Relaxed structures from a DFT study of S substituting for Sc at the coincidence interface of Al3Sc(111) with Ru(0001)

They can include metastable forms and reference structures, such as a clean host or a free molecule. Learned potentials proposed many of the starting structures, and made any amorphous part.

A periodic cell (Al54Ru52SSc17), relaxed in r2SCAN with the first 25 atoms held:
124
Lattice="8.6688 5.0049 0 -8.6688 5.0049 0 0 0 22.5399" pbc="T T T"
Ru -1.45 5.388 18.533
Ru 0.716 7.213 18.533
Ru -1.947 8.177 18.533
Ru -0.723 2.644 18.589
Ru -3.371 3.463 18.593
Ru 3.981 3.914 18.589
Ru -5.94 4.21 18.589
Ru 1.167 4.574 18.629
Ru 6.015 5.798 18.593
Ru -3.961 6.318 18.629
Ru 3.344 6.512 18.593
Ru 0.113 9.886 18.629
Ru 1.996 1.921 18.665
Al 3.461 2.65 20.705
Al -2.259 2.723 20.696
Al 0.632 2.825 20.705
Al 4.818 5.204 20.696
Al -6.774 5.293 20.705
Al 3.428 7.845 20.696
Al -0.73 5.262 20.84
Al -2.417 7.616 20.84
Al 0.465 7.9 20.84
Sc -3.724 5.145 20.895
Sc 7.648 5.263 20.895
Sc 2.064 5.365 20.895
Al 0.551 1.096 0.647
Al 1.998 3.586 0.647
Al -5.236 6.093 0.649
Al -3.779 3.57 0.672
Sc -0.885 3.574 0.662
Sc 4.862 3.59 0.661
Al -2.32 6.083 0.68
Al 0.549 6.117 0.679
Al 3.453 6.111 0.672
Al 6.308 6.099 0.673
Al -0.916 8.583 0.68
Sc 2.003 8.616 0.66
Al -0.896 1.931 3.037
Sc 1.992 1.925 3.034
Al -5.24 4.427 3.038
Al -2.336 4.423 3.041
Al 0.548 4.424 3.033
Al 3.441 4.423 3.038
Al 6.317 4.423 3.042
Al -3.791 6.932 3.034
Sc -0.898 6.93 3.031
Al 1.993 6.94 3.042
Sc 4.883 6.93 3.029
Al 0.549 9.435 3.033
Al -2.348 2.764 5.402
Al 0.547 2.764 5.423
Al 3.436 2.76 5.423
Al -6.683 5.262 5.422
Sc -3.796 5.262 5.408
Al -0.901 5.254 5.387
Sc 1.994 5.258 5.408
Al 4.882 5.265 5.402
Sc 7.77 5.271 5.41
Al -2.352 7.772 5.387
Al 0.555 7.77 5.386
Al 3.434 7.762 5.402
Al 0.564 6.064 7.749
Al -3.835 3.601 7.771
Sc -0.944 3.646 7.76
Sc 4.941 3.611 7.76
Al -2.388 6.097 7.751
Al 3.451 6.06 7.771
Al 6.344 6.138 7.771
Sc 1.966 8.541 7.762
Al -0.882 8.639 7.751
Al 0.561 1.137 7.861
Al 2.017 3.561 7.857
Al -5.282 6.093 7.859
Sc -0.902 6.933 10.04
Sc 4.872 6.939 10.134
Al -0.853 2.209 10.201
Al 3.648 4.247 10.199
Al -5.512 4.329 10.208
Al 0.55 4.421 10.184
Al -2.576 4.585 10.202
Al 6.567 4.558 10.194
Al 1.966 6.657 10.202
Al -3.79 6.939 10.189
Al 0.54 9.446 10.186
S 1.996 1.923 10.76
Ru -1.192 1.051 12.318
Ru 3.594 2.364 12.291
Ru 0.809 3.085 12.287
Ru -4.33 4.59 12.324
Ru 2.841 5.112 12.327
Ru -7.088 5.318 12.287
Ru 0.241 5.808 12.297
Ru -2.431 6.502 12.302
Ru -0.489 8.463 12.302
Ru -1.792 3.761 12.383
Ru 5.489 4.267 12.382
Ru 2.299 7.727 12.388
Ru 4.887 6.922 12.575
Ru -0.659 2.633 14.438
Ru 3.946 3.859 14.44
Ru -5.966 4.268 14.44
Ru 1.302 4.591 14.417
Ru -1.329 5.37 14.411
Ru -4.013 6.185 14.419
Ru 0.67 7.32 14.411
Ru -2.018 8.079 14.411
Ru 0.028 9.991 14.417
Ru 1.996 1.919 14.477
Ru -3.32 3.488 14.502
Ru 6.015 5.736 14.5
Ru 3.297 6.538 14.505
Ru -1.067 1.106 16.535
Ru 3.545 2.327 16.522
Ru 0.869 3.06 16.522
Ru -1.769 3.831 16.514
Ru 5.532 4.227 16.516
Ru -4.436 4.68 16.537
Ru 2.821 4.979 16.535
Ru -7.096 5.382 16.522
Ru 0.197 5.752 16.465
Ru -2.455 6.569 16.465
Ru 4.887 6.924 16.521
Ru 2.224 7.716 16.515
Ru -0.421 8.457 16.465

A periodic cell (Al54Ru52SSc17), relaxed in r2SCAN with the first 25 atoms held:
124
Lattice="8.6688 5.0049 0 -8.6688 5.0049 0 0 0 22.5399" pbc="T T T"
Ru -1.45 5.388 18.533
Ru 0.716 7.213 18.533
Ru -1.947 8.177 18.533
Ru -0.723 2.644 18.589
Ru -3.371 3.463 18.593
Ru 3.981 3.914 18.589
Ru -5.94 4.21 18.589
Ru 1.167 4.574 18.629
Ru 6.015 5.798 18.593
Ru -3.961 6.318 18.629
Ru 3.344 6.512 18.593
Ru 0.113 9.886 18.629
Ru 1.996 1.921 18.665
Al 3.461 2.65 20.705
Al -2.259 2.723 20.696
Al 0.632 2.825 20.705
Al 4.818 5.204 20.696
Al -6.774 5.293 20.705
Al 3.428 7.845 20.696
Al -0.73 5.262 20.84
Al -2.417 7.616 20.84
Al 0.465 7.9 20.84
Sc -3.724 5.145 20.895
Sc 7.648 5.263 20.895
Sc 2.064 5.365 20.895
Al 0.552 1.095 0.64
Al 1.999 3.586 0.641
Al -5.234 6.092 0.643
Al -3.778 3.571 0.671
Sc -0.883 3.572 0.658
Sc 4.861 3.59 0.658
Al -2.318 6.085 0.683
Al 0.547 6.119 0.682
Al 3.454 6.112 0.671
Al 6.309 6.098 0.672
Al -0.914 8.581 0.683
Sc 2.006 8.618 0.657
Al -0.896 1.928 3.03
Sc 1.993 1.925 3.011
Al -5.234 4.427 3.03
Al -2.332 4.424 3.042
Al 0.548 4.426 3.031
Al 3.44 4.426 3.03
Al 6.318 4.421 3.043
Al -3.787 6.932 3.032
Al 1.993 6.942 3.043
Sc 4.883 6.93 3.026
Al 0.548 9.432 3.03
Sc -0.896 6.93 3.051
Al -2.345 2.768 5.397
Al 0.545 2.768 5.391
Al 3.443 2.76 5.391
Al -6.683 5.257 5.39
Sc -3.793 5.262 5.409
Al -0.9 5.259 5.41
Sc 1.996 5.26 5.41
Al 4.888 5.264 5.396
Sc 7.771 5.269 5.41
Al -2.344 7.77 5.412
Al 0.552 7.765 5.41
Al 3.434 7.759 5.397
Sc 4.904 3.611 7.749
Al 0.525 1.101 7.762
Al -3.816 3.6 7.77
Sc -0.922 3.611 7.751
Al 2.008 3.613 7.762
Al -5.228 6.077 7.76
Al -2.333 6.125 7.849
Al 0.514 6.098 7.846
Al 3.447 6.076 7.771
Al 6.338 6.125 7.77
Sc 1.989 8.576 7.751
Al -0.883 8.579 7.85
Sc 1.993 1.929 10.068
Sc 4.875 6.941 10.126
Al -0.875 2.222 10.236
Al -5.503 4.31 10.24
Al 3.673 4.266 10.232
Al 0.578 4.413 10.205
Al 6.546 4.532 10.163
Al -2.538 4.58 10.171
Al 1.957 6.695 10.166
Al -3.808 6.926 10.207
Al 0.539 9.471 10.21
S -0.894 6.93 10.673
Ru -1.166 1.05 12.338
Ru 3.531 2.359 12.325
Ru 0.845 3.03 12.323
Ru 5.459 4.286 12.349
Ru -4.343 4.614 12.348
Ru 2.825 5.09 12.348
Ru -7.058 5.375 12.325
Ru 0.244 5.816 12.271
Ru -2.426 6.492 12.272
Ru -0.499 8.463 12.28
Ru -1.794 3.732 12.354
Ru 2.325 7.743 12.355
Ru 4.886 6.922 12.576
Ru 1.995 1.92 14.445
Ru -0.663 2.642 14.439
Ru 3.953 3.858 14.439
Ru -5.972 4.26 14.44
Ru 1.305 4.576 14.434
Ru -8.628 4.998 14.435
Ru -1.332 5.357 14.417
Ru -4.028 6.192 14.435
Ru 0.682 7.326 14.417
Ru -2.031 8.086 14.417
Ru -3.317 3.496 14.494
Ru 6.02 5.728 14.492
Ru 3.285 6.539 14.495
Ru -1.068 1.11 16.524
Ru 3.535 2.333 16.528
Ru 0.869 3.048 16.527
Ru -1.771 3.831 16.523
Ru 5.533 4.229 16.525
Ru -4.439 4.678 16.526
Ru 2.824 4.979 16.525
Ru -7.086 5.388 16.528
Ru 0.198 5.752 16.47
Ru -2.457 6.569 16.47
Ru 4.886 6.924 16.513
Ru 2.225 7.715 16.525
Ru -0.422 8.458 16.47

A periodic cell (Al54Ru52SSc17), relaxed in r2SCAN with the first 25 atoms held:
124
Lattice="8.6688 5.0049 0 -8.6688 5.0049 0 0 0 22.5399" pbc="T T T"
Ru -1.45 5.388 18.533
Ru 0.716 7.213 18.533
Ru -1.947 8.177 18.533
Ru -0.723 2.644 18.589
Ru -3.371 3.463 18.593
Ru 3.981 3.914 18.589
Ru -5.94 4.21 18.589
Ru 1.167 4.574 18.629
Ru 6.015 5.798 18.593
Ru -3.961 6.318 18.629
Ru 3.344 6.512 18.593
Ru 0.113 9.886 18.629
Ru 1.996 1.921 18.665
Al 3.461 2.65 20.705
Al -2.259 2.723 20.696
Al 0.632 2.825 20.705
Al 4.818 5.204 20.696
Al -6.774 5.293 20.705
Al 3.428 7.845 20.696
Al -0.73 5.262 20.84
Al -2.417 7.616 20.84
Al 0.465 7.9 20.84
Sc -3.724 5.145 20.895
Sc 7.648 5.263 20.895
Sc 2.064 5.365 20.895
Al 0.547 1.076 0.639
Al 1.991 3.564 0.636
Al -5.24 6.072 0.642
Al -3.784 3.552 0.668
Sc -0.892 3.551 0.661
Sc 4.855 3.568 0.651
Al -2.324 6.066 0.678
Al 0.54 6.098 0.677
Al 3.449 6.092 0.668
Al 6.302 6.077 0.671
Al -0.921 8.561 0.675
Sc 2 8.597 0.652
Al -0.906 1.896 3.031
Sc 1.98 1.887 3.01
Al -5.244 4.394 3.027
Al -2.343 4.39 3.044
Al 0.53 4.386 3.026
Al 3.427 4.387 3.014
Al 6.308 4.387 3.03
Al -3.797 6.898 3.019
Sc -0.908 6.898 3.034
Al 1.982 6.911 3.032
Sc 4.871 6.896 3.029
Al 0.543 9.398 3.015
Al -2.362 2.713 5.405
Al 0.528 2.725 5.399
Al 3.421 2.717 5.374
Al -6.685 5.211 5.392
Sc -3.797 5.226 5.409
Al -0.91 5.204 5.406
Sc 1.973 5.211 5.375
Al 4.853 5.206 5.369
Sc 7.779 5.215 5.389
Al -2.355 7.725 5.387
Al 0.55 7.716 5.384
Al 3.419 7.699 5.394
Al 6.286 5.912 7.632
Sc 4.885 3.485 7.739
Al -3.949 3.595 7.73
Al 1.996 3.563 7.731
Al 0.511 1.057 7.801
Sc -0.926 3.569 7.804
Al -5.259 6.033 7.769
Al -2.383 6.024 7.815
Al 0.568 6.018 7.758
Al 3.431 5.995 7.776
Sc 1.93 8.53 7.762
Al -0.899 8.571 7.79
S -2.862 2.327 9.378
Sc 2.046 1.947 10.087
Sc -0.832 6.882 10.091
Al 3.811 4.396 10.221
Al 6.556 4.575 10.23
Al 2.19 6.663 10.194
Al -5.499 4.214 10.277
Al 0.701 4.462 10.264
Al -2.634 4.603 10.34
Al -3.759 6.989 10.268
Al 0.517 9.493 10.251
Al -0.753 2.294 10.424
Ru 2.803 5.072 12.32
Ru -7.052 5.385 12.338
Ru 4.902 6.942 12.35
Ru -0.485 8.473 12.341
Ru -1.14 1.028 12.393
Ru 3.546 2.364 12.355
Ru 0.873 3.057 12.371
Ru -1.711 3.839 12.437
Ru 5.488 4.238 12.385
Ru -4.339 4.667 12.35
Ru 0.243 5.811 12.357
Ru -2.419 6.537 12.356
Ru 2.235 7.769 12.371
Ru -3.324 3.457 14.428
Ru -5.965 4.265 14.448
Ru 5.969 5.775 14.435
Ru 3.34 6.564 14.407
Ru 0.675 7.323 14.432
Ru -2.014 8.1 14.438
Ru 2.003 1.923 14.464
Ru -0.652 2.645 14.467
Ru 3.951 3.869 14.451
Ru 1.306 4.595 14.456
Ru -8.611 4.986 14.454
Ru -1.329 5.396 14.452
Ru -4.015 6.208 14.451
Ru -1.086 1.108 16.514
Ru 3.535 2.336 16.531
Ru 0.879 3.051 16.532
Ru -1.792 3.832 16.512
Ru 5.539 4.256 16.511
Ru -4.426 4.665 16.514
Ru 2.839 5.006 16.513
Ru -7.08 5.394 16.531
Ru 0.201 5.756 16.486
Ru -2.458 6.584 16.485
Ru 4.885 6.933 16.505
Ru 2.244 7.7 16.506
Ru -0.413 8.458 16.483

A periodic cell (Al54Ru52SSc17), relaxed in r2SCAN with the first 25 atoms held:
124
Lattice="8.6688 5.0049 0 -8.6688 5.0049 0 0 0 22.5399" pbc="T T T"
Ru -1.45 5.388 18.533
Ru 0.716 7.213 18.533
Ru -1.947 8.177 18.533
Ru -0.723 2.644 18.589
Ru -3.371 3.463 18.593
Ru 3.981 3.914 18.589
Ru -5.94 4.21 18.589
Ru 1.167 4.574 18.629
Ru 6.015 5.798 18.593
Ru -3.961 6.318 18.629
Ru 3.344 6.512 18.593
Ru 0.113 9.886 18.629
Ru 1.996 1.921 18.665
Al 3.461 2.65 20.705
Al -2.259 2.723 20.696
Al 0.632 2.825 20.705
Al 4.818 5.204 20.696
Al -6.774 5.293 20.705
Al 3.428 7.845 20.696
Al -0.73 5.262 20.84
Al -2.417 7.616 20.84
Al 0.465 7.9 20.84
Sc -3.724 5.145 20.895
Sc 7.648 5.263 20.895
Sc 2.064 5.365 20.895
Al 0.534 1.103 0.639
Al 1.98 3.586 0.636
Al -5.255 6.094 0.64
Al -3.8 3.574 0.672
Sc -0.904 3.579 0.653
Sc 4.842 3.592 0.654
Al -2.341 6.087 0.671
Al 0.533 6.122 0.668
Al 3.437 6.116 0.67
Al 6.288 6.105 0.664
Al -0.934 8.589 0.669
Sc 1.986 8.622 0.668
Al -0.925 1.946 3.019
Sc 1.96 1.933 3.012
Al -2.371 4.428 3.033
Al 0.519 4.434 3.013
Al 3.418 4.426 3.022
Al 6.287 4.428 3.026
Al -3.826 6.936 3.024
Sc -0.934 6.935 2.997
Al 1.961 6.948 3.04
Sc 4.852 6.933 3.027
Al 0.514 9.442 3.026
Al -5.272 4.432 3.051
Al 3.405 2.749 5.399
Al -2.406 2.792 5.405
Al 0.504 2.787 5.396
Sc 1.982 5.242 5.371
Sc -3.822 5.281 5.403
Al -0.938 5.279 5.357
Al 4.85 5.269 5.401
Sc 7.715 5.32 5.372
Al -2.372 7.78 5.364
Al 0.536 7.792 5.363
Al -6.737 5.228 5.465
Al 3.349 7.781 5.465
Al 0.582 6.024 7.635
Al -2.406 6.118 7.732
Al -0.966 8.751 7.655
Al 0.501 1.149 7.777
Al -3.957 3.618 7.786
Al 1.999 3.637 7.781
Sc 4.899 3.589 7.752
Sc -0.978 3.685 7.751
Al -5.323 6.018 7.783
Al 3.42 6.106 7.781
Al 6.295 6.177 7.775
S 1.057 8.104 8.638
Sc -0.888 6.971 10.011
Sc 1.98 1.996 10.08
Sc 4.85 6.963 10.122
Al -0.933 2.206 10.188
Al -5.557 4.316 10.2
Al 3.677 4.271 10.235
Al 0.458 4.411 10.223
Al -2.58 4.589 10.192
Al 6.465 4.552 10.157
Al -3.802 6.935 10.245
Al 2.045 6.501 10.306
Al 0.363 9.715 10.342
Ru -1.162 1.053 12.325
Ru 3.551 2.36 12.349
Ru 0.85 3.042 12.333
Ru -4.329 4.61 12.321
Ru -7.009 5.373 12.321
Ru 0.27 5.824 12.297
Ru -2.406 6.507 12.31
Ru -0.502 8.447 12.326
Ru -1.761 3.759 12.364
Ru 5.502 4.234 12.392
Ru 2.851 5.052 12.388
Ru 2.331 7.736 12.373
Ru 4.91 6.924 12.57
Ru 2 1.915 14.444
Ru -0.651 2.635 14.44
Ru -5.95 4.257 14.447
Ru 1.302 4.582 14.435
Ru -8.62 4.986 14.423
Ru -1.318 5.369 14.408
Ru -4.003 6.18 14.431
Ru 0.685 7.326 14.405
Ru -2.011 8.07 14.419
Ru -3.312 3.493 14.49
Ru 3.964 3.855 14.464
Ru 6.025 5.729 14.495
Ru 3.313 6.533 14.5
Ru -1.06 1.108 16.522
Ru 3.539 2.322 16.525
Ru 0.877 3.046 16.526
Ru -1.766 3.832 16.515
Ru 5.543 4.227 16.524
Ru -4.433 4.674 16.525
Ru 2.827 4.977 16.529
Ru -7.083 5.387 16.521
Ru 0.2 5.756 16.47
Ru -2.447 6.565 16.473
Ru 4.896 6.925 16.518
Ru 2.231 7.713 16.518
Ru -0.413 8.456 16.471

A slab (Al54Ru52SSc17), relaxed in r2SCAN with the first 25 atoms held:
124
Lattice="8.6688 5.0049 0 -8.6688 5.0049 0 0 0 33.41" pbc="T T F"
Ru -1.451 5.388 12.631
Ru 0.715 7.212 12.631
Ru -1.948 8.176 12.631
Ru -0.724 2.643 12.686
Ru -3.372 3.462 12.69
Ru 3.98 3.913 12.686
Ru -5.941 4.21 12.686
Ru 1.166 4.573 12.726
Ru 6.014 5.797 12.69
Ru -3.962 6.317 12.726
Ru 3.343 6.512 12.69
Ru 0.112 9.886 12.726
Ru 1.995 1.92 12.762
Al 3.46 2.649 14.802
Al -2.259 2.723 14.794
Al 0.631 2.825 14.802
Al 4.817 5.203 14.794
Al -6.775 5.292 14.802
Al 3.427 7.845 14.794
Al -0.731 5.261 14.937
Al -2.418 7.616 14.937
Al 0.465 7.899 14.937
Sc -3.725 5.145 14.993
Sc 7.647 5.262 14.993
Sc 2.063 5.365 14.993
S 1.996 1.915 4.952
Ru 3.696 2.342 6.433
Ru 0.777 3.175 6.433
Ru -7.155 5.235 6.433
Ru -1.17 1.142 6.511
Ru -1.766 3.853 6.503
Ru 5.555 4.204 6.503
Ru -4.418 4.571 6.511
Ru 2.902 5.046 6.512
Ru 0.232 5.735 6.499
Ru -2.487 6.541 6.499
Ru 4.883 6.92 6.509
Ru 2.202 7.7 6.503
Ru -0.429 8.49 6.5
Ru 1.996 1.918 8.531
Ru -0.673 2.68 8.516
Ru -3.341 3.45 8.531
Ru 3.99 3.847 8.517
Ru -5.997 4.231 8.516
Ru 1.321 4.593 8.511
Ru -8.656 5.003 8.51
Ru -1.351 5.383 8.511
Ru 5.99 5.771 8.531
Ru -4.02 6.166 8.512
Ru 3.337 6.54 8.532
Ru 0.668 7.295 8.511
Ru -1.998 8.089 8.511
Ru -1.084 1.119 10.625
Ru 3.531 2.32 10.614
Ru 0.878 3.052 10.613
Ru -1.798 3.833 10.608
Ru 5.547 4.246 10.609
Ru -4.442 4.66 10.627
Ru 2.838 4.985 10.625
Ru -7.098 5.393 10.613
Ru 0.194 5.747 10.578
Ru -2.461 6.572 10.577
Ru 4.885 6.925 10.608
Ru 2.233 7.691 10.608
Ru -0.42 8.458 10.577
Al 0.552 1.097 17.285
Al -3.779 3.568 17.306
Sc -0.881 3.573 17.294
Al 1.999 3.585 17.285
Sc 4.86 3.59 17.294
Al -5.237 6.094 17.285
Al -2.32 6.084 17.317
Al 0.549 6.118 17.317
Al 3.454 6.113 17.307
Al 6.306 6.1 17.308
Al -0.916 8.583 17.317
Sc 2.003 8.619 17.295
Al -0.896 1.93 19.669
Sc 1.993 1.925 19.658
Al -5.235 4.426 19.67
Al -2.332 4.423 19.676
Al 0.551 4.428 19.666
Al 3.439 4.427 19.669
Al 6.316 4.423 19.677
Al -3.788 6.931 19.668
Sc -0.897 6.931 19.668
Al 1.993 6.943 19.677
Sc 4.882 6.931 19.658
Al 0.546 9.435 19.667
Al -2.338 2.76 22.024
Al 0.548 2.762 22.035
Al 3.435 2.761 22.035
Al -6.678 5.267 22.037
Sc -3.795 5.269 22.045
Al -0.893 5.262 22.028
Sc 1.991 5.258 22.048
Al 4.875 5.263 22.026
Sc 7.775 5.27 22.047
Al -2.348 7.764 22.027
Al 0.545 7.773 22.026
Al 3.438 7.773 22.024
Al -3.796 3.629 24.42
Sc -0.912 3.605 24.351
Sc 4.889 3.607 24.351
Al -2.374 6.093 24.427
Al 0.564 6.084 24.426
Al 3.413 6.083 24.423
Al 6.35 6.094 24.424
Al -0.895 8.635 24.423
Sc 1.99 8.591 24.351
Al 0.57 1.111 24.54
Al 1.989 3.57 24.541
Al -5.26 6.117 24.536
Sc -0.903 6.943 26.718
Sc 4.875 6.944 26.713
Al -0.943 1.862 26.775
Al -5.154 4.445 26.771
Al 0.582 4.51 26.78
Al 3.392 4.51 26.776
Al -3.754 6.868 26.776
Al 0.457 9.444 26.776
Al -2.338 4.435 26.882
Al 6.309 4.435 26.884
Al 1.987 6.955 26.883

A slab (Al54Ru52SSc17), relaxed in r2SCAN with the first 25 atoms held:
124
Lattice="8.6688 5.0049 0 -8.6688 5.0049 0 0 0 33.41" pbc="T T F"
Ru -1.451 5.388 12.631
Ru 0.715 7.212 12.631
Ru -1.948 8.176 12.631
Ru -0.724 2.643 12.686
Ru -3.372 3.462 12.69
Ru 3.98 3.913 12.686
Ru -5.941 4.21 12.686
Ru 1.166 4.573 12.726
Ru 6.014 5.797 12.69
Ru -3.962 6.317 12.726
Ru 3.343 6.512 12.69
Ru 0.112 9.886 12.726
Ru 1.995 1.92 12.762
Al 3.46 2.649 14.802
Al -2.259 2.723 14.794
Al 0.631 2.825 14.802
Al 4.817 5.203 14.794
Al -6.775 5.292 14.802
Al 3.427 7.845 14.794
Al -0.731 5.261 14.937
Al -2.418 7.616 14.937
Al 0.465 7.899 14.937
Sc -3.725 5.145 14.993
Sc 7.647 5.262 14.993
Sc 2.063 5.365 14.993
Ru -1.111 1.146 6.504
Ru 3.547 2.308 6.502
Ru 0.882 3.063 6.501
Ru -1.789 3.835 6.505
Ru 5.547 4.231 6.504
Ru -4.45 4.615 6.504
Ru 2.883 4.991 6.504
Ru -7.11 5.382 6.501
Ru 0.206 5.763 6.5
Ru -2.447 6.547 6.501
Ru 4.885 6.921 6.505
Ru 2.225 7.691 6.505
Ru -0.44 8.453 6.5
Ru 1.996 1.917 8.514
Ru -0.673 2.674 8.518
Ru -3.346 3.463 8.524
Ru 3.986 3.849 8.519
Ru -5.994 4.233 8.518
Ru 1.317 4.597 8.515
Ru -1.354 5.377 8.508
Ru 6.005 5.769 8.523
Ru -4.012 6.169 8.516
Ru 3.328 6.528 8.523
Ru 0.674 7.295 8.508
Ru -2.001 8.094 8.508
Ru 0.014 9.999 8.515
Ru -1.085 1.122 10.612
Ru 3.532 2.323 10.617
Ru 0.874 3.05 10.616
Ru -1.797 3.832 10.609
Ru 5.547 4.247 10.61
Ru -4.445 4.656 10.614
Ru 2.841 4.984 10.613
Ru -7.094 5.389 10.617
Ru 0.193 5.745 10.581
Ru -2.46 6.573 10.581
Ru 4.884 6.925 10.595
Ru 2.233 7.689 10.608
Ru -0.419 8.456 10.58
Al 0.55 1.098 17.285
Al -3.778 3.569 17.307
Sc -0.882 3.574 17.293
Al 1.998 3.586 17.285
Sc 4.86 3.589 17.295
Al -5.238 6.095 17.285
Al -2.32 6.084 17.317
Al 0.549 6.119 17.317
Al 3.454 6.113 17.307
Al 6.306 6.1 17.308
Al -0.916 8.584 17.318
Sc 2.003 8.62 17.295
Al -0.898 1.928 19.668
Sc 1.99 1.928 19.662
Al -5.236 4.428 19.668
Al -2.331 4.422 19.674
Al 0.551 4.43 19.666
Al 3.438 4.427 19.667
Al 6.317 4.422 19.676
Al -3.789 6.931 19.666
Sc -0.896 6.932 19.669
Al 1.995 6.944 19.677
Sc 4.882 6.93 19.66
Al 0.545 9.437 19.665
Al -2.342 2.758 22.027
Al 0.539 2.768 22.035
Al 3.437 2.76 22.038
Al -6.675 5.268 22.039
Sc -3.789 5.266 22.035
Al -0.893 5.266 22.03
Sc 1.998 5.261 22.045
Al 4.877 5.261 22.025
Sc 7.777 5.265 22.045
Al -2.35 7.762 22.026
Al 0.549 7.775 22.025
Al 3.44 7.776 22.024
Al -3.797 3.649 24.427
Sc -0.914 3.608 24.351
Sc 4.878 3.606 24.362
Al -2.39 6.086 24.433
Al 0.567 6.094 24.416
Al 3.426 6.115 24.406
Al 6.344 6.088 24.415
Al -0.914 8.61 24.405
Sc 1.985 8.604 24.362
Al 1.992 3.567 24.549
Al -5.268 6.12 24.478
Al 0.576 1.113 24.552
Al -0.975 1.855 26.741
Al 0.574 4.545 26.745
Al 3.379 4.55 26.725
Sc -0.914 6.942 26.713
Sc 4.871 6.957 26.715
Al 0.418 9.435 26.724
Al -5.214 4.396 26.896
Al -2.319 4.427 26.864
Al 6.301 4.425 26.907
Al -3.73 6.948 26.903
Al 1.991 6.97 26.906
S -5.519 6.279 28.103

A slab (Al54Ru52SSc17), relaxed in r2SCAN with the first 25 atoms held:
124
Lattice="8.6688 5.0049 0 -8.6688 5.0049 0 0 0 33.41" pbc="T T F"
Ru -1.451 5.388 12.631
Ru 0.715 7.212 12.631
Ru -1.948 8.176 12.631
Ru -0.724 2.643 12.686
Ru -3.372 3.462 12.69
Ru 3.98 3.913 12.686
Ru -5.941 4.21 12.686
Ru 1.166 4.573 12.726
Ru 6.014 5.797 12.69
Ru -3.962 6.317 12.726
Ru 3.343 6.512 12.69
Ru 0.112 9.886 12.726
Ru 1.995 1.92 12.762
Al 3.46 2.649 14.802
Al -2.259 2.723 14.794
Al 0.631 2.825 14.802
Al 4.817 5.203 14.794
Al -6.775 5.292 14.802
Al 3.427 7.845 14.794
Al -0.731 5.261 14.937
Al -2.418 7.616 14.937
Al 0.465 7.899 14.937
Sc -3.725 5.145 14.993
Sc 7.647 5.262 14.993
Sc 2.063 5.365 14.993
Ru -1.111 1.146 6.503
Ru 3.548 2.309 6.502
Ru 0.882 3.063 6.501
Ru -1.789 3.835 6.504
Ru 5.547 4.231 6.504
Ru -4.45 4.615 6.504
Ru 2.883 4.991 6.504
Ru -7.11 5.382 6.501
Ru 0.207 5.763 6.5
Ru -2.447 6.548 6.5
Ru 4.885 6.921 6.505
Ru 2.225 7.691 6.505
Ru -0.44 8.453 6.5
Ru 1.996 1.917 8.514
Ru -0.673 2.674 8.518
Ru -3.346 3.463 8.523
Ru 3.986 3.85 8.519
Ru -5.995 4.233 8.518
Ru 1.317 4.597 8.515
Ru -1.354 5.377 8.508
Ru 6.005 5.769 8.523
Ru -4.012 6.169 8.516
Ru 3.327 6.527 8.523
Ru 0.674 7.295 8.508
Ru -2.001 8.094 8.507
Ru 0.014 9.999 8.515
Ru -1.085 1.122 10.612
Ru 3.532 2.323 10.617
Ru 0.874 3.05 10.616
Ru -1.797 3.832 10.609
Ru 5.547 4.246 10.609
Ru -4.445 4.656 10.614
Ru 2.841 4.984 10.613
Ru -7.094 5.39 10.616
Ru 0.192 5.745 10.581
Ru -2.46 6.573 10.581
Ru 4.883 6.924 10.595
Ru 2.233 7.689 10.608
Ru -0.419 8.456 10.58
Al 0.551 1.097 17.285
Al -3.779 3.568 17.305
Sc -0.883 3.574 17.297
Al 1.999 3.584 17.286
Sc 4.86 3.59 17.296
Al -5.237 6.094 17.287
Al -2.322 6.084 17.317
Al 0.549 6.118 17.316
Al 3.454 6.111 17.307
Al 6.306 6.1 17.306
Al -0.916 8.582 17.315
Sc 2.003 8.616 17.297
Al -0.896 1.93 19.665
Sc 1.99 1.924 19.671
Al -5.235 4.427 19.67
Al -2.333 4.427 19.679
Al 0.551 4.429 19.667
Al 3.439 4.424 19.67
Al 6.316 4.423 19.669
Al -3.789 6.933 19.669
Sc -0.896 6.932 19.665
Al 1.995 6.941 19.68
Sc 4.884 6.931 19.657
Al 0.547 9.435 19.662
Al -2.341 2.761 22.027
Al 0.541 2.764 22.05
Al 3.434 2.762 22.05
Sc -3.797 5.276 22.04
Al -0.896 5.268 22.03
Sc 1.997 5.253 22.042
Al 4.88 5.261 22.023
Sc 7.772 5.269 22.02
Al -2.348 7.77 22.023
Al 0.545 7.769 22.028
Al 3.442 7.768 22.028
Al -6.681 5.259 22.051
Al -3.799 3.617 24.39
Sc -0.926 3.62 24.374
Sc 4.907 3.616 24.374
Al -2.379 6.108 24.401
Al 0.552 6.088 24.394
Al 3.424 6.068 24.401
Al 6.358 6.098 24.396
Al -0.888 8.638 24.396
Sc 1.995 8.57 24.374
Al 0.566 1.108 24.509
Al 2.003 3.571 24.55
Al -5.251 6.125 24.549
Al -0.943 1.867 26.737
Al -5.167 4.366 26.712
Al 0.505 4.535 26.72
Sc 4.879 6.92 26.691
Sc -0.921 6.955 26.695
Al 0.461 9.436 26.738
Al 6.37 4.465 26.806
Al -2.394 4.481 26.876
Al 3.397 4.455 26.909
Al -3.803 6.9 26.906
Al 2 6.885 26.882
S 3.247 2.67 28.274
